Relaxed surfaces of NbSeOF7 (Pnma)

Miller indices refer to the conventional cell with roughly a = 11.0 Å, b = 7.9 Å, c = 7.0 Å. A slab's termination, or an adsorbate's site, needn't be the most stable one. Unless it was free, the lattice is the bulk crystal's, which may come from another functional.

A (021) slab (112 F, 16 Nb, 16 O and 16 Se atoms), relaxed in r2SCAN+rVV10:
160
Lattice="10.9218 0 0 0 15.9157 0 0 0 32.9499" pbc="T T F"
F 9.192 1.207 7.859
F 7.785 14.783 8.289
F 10.591 14.878 8.305
F 5.93 2.822 8.852
Nb 9.138 15.727 9.084
F 7.418 12.205 9.573
F 9.65 3.28 9.874
F 5.9 10.017 9.893
O 10.726 0.964 10.099
F 8.706 9.833 10.083
F 7.994 0.865 10.198
Se 6.263 2.869 10.544
F 9.363 14.58 10.611
F 3.683 6.212 10.687
F 5.306 1.475 10.848
Se 10.884 2.437 10.754
Nb 7.32 10.806 10.795
F 0.932 13.463 10.913
O 5.209 4.027 10.967
F 9.203 7.192 11.107
F 2.545 3.898 11.499
F 6.689 14.315 11.463
F 7.918 4.867 11.659
F 10.699 5.034 11.692
O 5.693 11.966 11.71
F 8.394 11.793 12.01
F 9.889 2.308 12.157
Nb 3.819 5.104 12.167
F 1.626 1.328 12.347
F 6.969 9.589 12.253
Se 10.809 13.52 12.283
Se 5.512 13.436 12.37
Nb 9.217 5.928 12.464
F 4.341 8.663 12.589
F 5.329 6.087 12.794
O 0.23 15.005 12.846
F 7.048 2.282 12.854
F 2.931 14.984 13.007
F 9.768 9.405 13.101
F 2.628 6.034 13.219
F 1 12.574 13.213
F 8.433 15.857 13.247
F 5.685 0.063 13.42
O 10.769 7.075 13.372
F 4.264 3.817 13.536
F 8.073 6.944 13.545
F 6.532 13.32 13.756
Nb 1.719 0.199 13.881
F 9.424 4.707 13.938
Se 5.46 8.575 13.897
F 3.877 12.352 13.972
Se 0.009 8.549 14.05
Nb 7.189 0.922 14.189
F 1.097 3.702 14.187
O 5.243 10.077 14.506
F 9.402 13.178 14.453
F 0.22 1.136 14.567
F 2.538 10.1 14.613
F 2.975 1.209 14.766
F 6.733 4.372 14.803
F 4.337 7.721 14.894
F 7.948 10.889 14.952
F 8.437 1.95 15.139
F 10.697 10.973 15.13
O 5.741 2.04 15.215
F 1.468 14.851 15.274
F 9.87 8.387 15.395
Se 0.017 3.659 15.538
Nb 3.77 11.207 15.497
F 1.593 7.485 15.619
F 7.069 15.603 15.628
Se 5.507 3.578 15.718
Nb 9.197 11.903 15.843
F 4.415 14.685 15.818
F 6.966 8.229 16.03
O 0.25 5.179 16.091
F 2.952 5.216 16.192
F 5.259 12.143 16.211
F 2.498 12.226 16.354
F 9.75 15.354 16.422
F 1.171 2.84 16.528
F 8.423 5.968 16.596
F 5.663 6.051 16.739
F 7.969 12.978 16.758
F 3.955 9.965 16.92
O 10.672 13.015 16.859
F 6.507 3.509 17.132
Nb 1.725 6.291 17.107
Se 5.414 14.616 17.232
F 3.853 2.591 17.321
F 9.329 10.709 17.331
Se 10.904 14.535 17.412
Nb 7.151 6.987 17.453
F 1.051 9.807 17.555
O 5.181 0.238 17.735
F 9.454 3.344 17.676
F 2.484 0.328 17.81
F 0.225 7.221 17.82
F 2.974 7.305 17.998
F 6.585 10.473 18.056
F 4.188 13.822 18.146
F 7.947 1.07 18.184
F 8.384 8.094 18.337
F 10.701 1.142 18.383
O 5.678 8.117 18.444
F 1.519 5.016 18.497
Nb 3.732 1.357 18.761
F 9.825 14.492 18.762
Se 10.912 9.645 18.899
F 7.045 5.842 18.978
F 1.498 13.488 19.011
Nb 9.203 2.079 19.069
Se 5.462 9.619 19.053
F 4.389 4.874 19.194
F 2.849 11.25 19.405
F 6.658 14.377 19.413
F 5.237 2.216 19.53
O 0.153 11.119 19.578
F 2.488 2.337 19.703
F 9.921 5.62 19.736
F 8.294 12.16 19.731
F 1.153 8.789 19.849
F 7.991 3.21 19.943
O 10.691 3.189 20.104
F 3.874 15.912 20.096
F 5.593 12.107 20.156
F 6.58 9.531 20.361
Nb 1.705 12.267 20.486
F 9.296 0.951 20.603
Se 5.41 4.758 20.58
Se 0.113 4.675 20.667
F 3.953 8.605 20.697
Nb 7.102 13.09 20.783
F 1.032 15.886 20.793
F 2.527 6.401 20.94
O 5.229 6.228 21.24
F 0.223 13.161 21.258
F 3.004 13.327 21.291
F 4.233 3.879 21.487
F 8.377 14.297 21.451
F 1.718 11.002 21.842
F 9.99 4.731 22.037
O 5.713 14.167 21.983
F 5.616 0.803 22.102
Nb 3.602 7.388 22.155
Se 0.038 15.757 22.196
F 1.559 3.614 22.338
F 7.239 11.982 22.263
Se 4.659 15.325 22.406
F 2.927 1.414 22.752
O 0.196 1.314 22.851
F 2.216 8.361 22.866
F 5.022 8.177 23.057
F 1.272 14.914 23.076
F 3.503 5.989 23.377
Nb 1.784 2.467 23.866
F 4.992 15.372 24.098
F 0.33 3.316 24.645
F 3.137 3.411 24.66
F 1.73 1.071 25.091

A (111) slab (84 F, 12 Nb, 12 O and 12 Se atoms), relaxed in r2SCAN+rVV10:
120
Lattice="10.4175 0 0 4.6328 12.0865 0 0 0 29.8935" pbc="T T F"
F 11.265 5.012 6.913
F 9.374 3.454 7.415
F 4.316 10.852 7.59
F 8.104 0.498 7.658
Se 11.056 3.523 7.769
F 2.981 2.339 8.449
F 5.344 0.922 8.593
F 10.463 1.251 8.793
F 6.001 8.979 8.946
Nb 13.91 11.877 8.909
F 8.897 5.688 9.15
O 12.676 10.144 9.098
O 11.078 4.06 9.291
F 4.999 3.433 9.748
Nb 4.204 1.748 9.78
F 3.149 0.194 10.04
F 5.614 6.273 10.241
F 4.629 11.033 10.217
F 8.219 0.452 10.319
F 8.037 8.505 10.258
Se 11.794 9.428 10.268
F 3.372 7.795 10.386
Se 6.645 9.524 10.446
F 10.516 10.584 10.378
F 8.791 3.445 10.609
F 10.988 6.484 10.554
Nb 9.735 5.089 10.695
O 2.878 2.631 11.188
F 5.277 1.298 11.299
O 5.778 8.632 11.492
Nb 4.536 6.902 11.614
F 0.671 1.454 11.717
F 12.573 9.999 11.681
F 3.459 5.42 11.776
F 10.928 4.246 11.928
F 8.62 5.861 11.932
F 6.499 3.702 12.217
F 10.222 8.67 12.303
F 8.118 10.267 12.37
Se 1.978 2.276 12.498
Se 7.266 2.215 12.628
F 5.772 6.349 12.948
F 2.725 0.792 12.966
F 3.676 7.922 12.973
F 8.697 0.195 13.239
F 5.242 10.805 13.255
F 8.578 3.029 13.409
F 10.47 11.13 13.506
F 11.746 6.561 13.553
Nb 9.363 9.671 13.676
O 8.117 7.963 13.798
O 6.388 1.817 13.944
F 4.009 3.191 13.911
F 10.79 1.18 14.478
Nb 14.557 11.579 14.514
F 11.392 3.951 14.845
F 13.474 10.07 14.77
F 3.362 5.976 14.887
Se 7.191 7.18 14.891
F 10.49 8.778 14.923
F 9.193 5.526 14.97
Se 12.492 7.124 15.003
F 5.904 8.328 15.007
F 8.291 10.353 15.049
F 6.209 4.234 15.123
F 4.261 1.038 15.415
Nb 5.126 2.725 15.38
O 8.662 0.4 15.949
F 5.256 11.113 15.982
O 11.566 6.341 16.096
Nb 10.32 4.633 16.217
F 7.937 7.743 16.341
F 9.213 3.173 16.388
F 11.105 11.274 16.484
F 4.024 3.498 16.638
F 6.353 2.022 16.654
F 1.908 1.425 16.928
F 5.59 6.382 16.92
F 3.494 7.954 16.945
Se 7.785 0.002 17.266
Se 7.287 12.028 17.395
F 11.565 4.036 17.523
F 9.461 5.634 17.59
F 13.184 10.602 17.677
F 11.063 8.443 17.961
F 8.755 10.057 17.965
F 5.806 8.884 18.118
F 3.961 0.764 18.176
F 7.11 4.305 18.213
Nb 4.73 7.401 18.279
O 3.487 5.672 18.402
F 9.773 0.92 18.594
O 6.388 11.673 18.706
Nb 9.948 9.214 19.198
F 8.695 7.82 19.339
F 10.892 10.858 19.284
Se 2.62 4.78 19.447
F 9.167 3.72 19.515
F 5.894 6.509 19.508
F 6.831 1.766 19.574
Se 7.889 4.876 19.625
F 11.646 5.799 19.636
F 4.636 3.27 19.677
F 3.651 8.031 19.653
F 1.484 2.023 19.854
Nb 0.429 0.469 20.113
F 4.266 10.871 20.145
O 8.605 10.244 20.602
F 10.787 8.615 20.744
O 7.007 4.16 20.795
F 3.265 5.325 20.948
Nb 5.773 2.427 20.985
F 4.588 0.967 21.101
F 9.706 1.295 21.301
F 6.285 11.964 21.444
Se 8.627 10.78 22.125
F 6.947 1.719 22.236
F 4.949 3.451 22.304
F 10.309 10.849 22.479
F 8.418 9.292 22.981
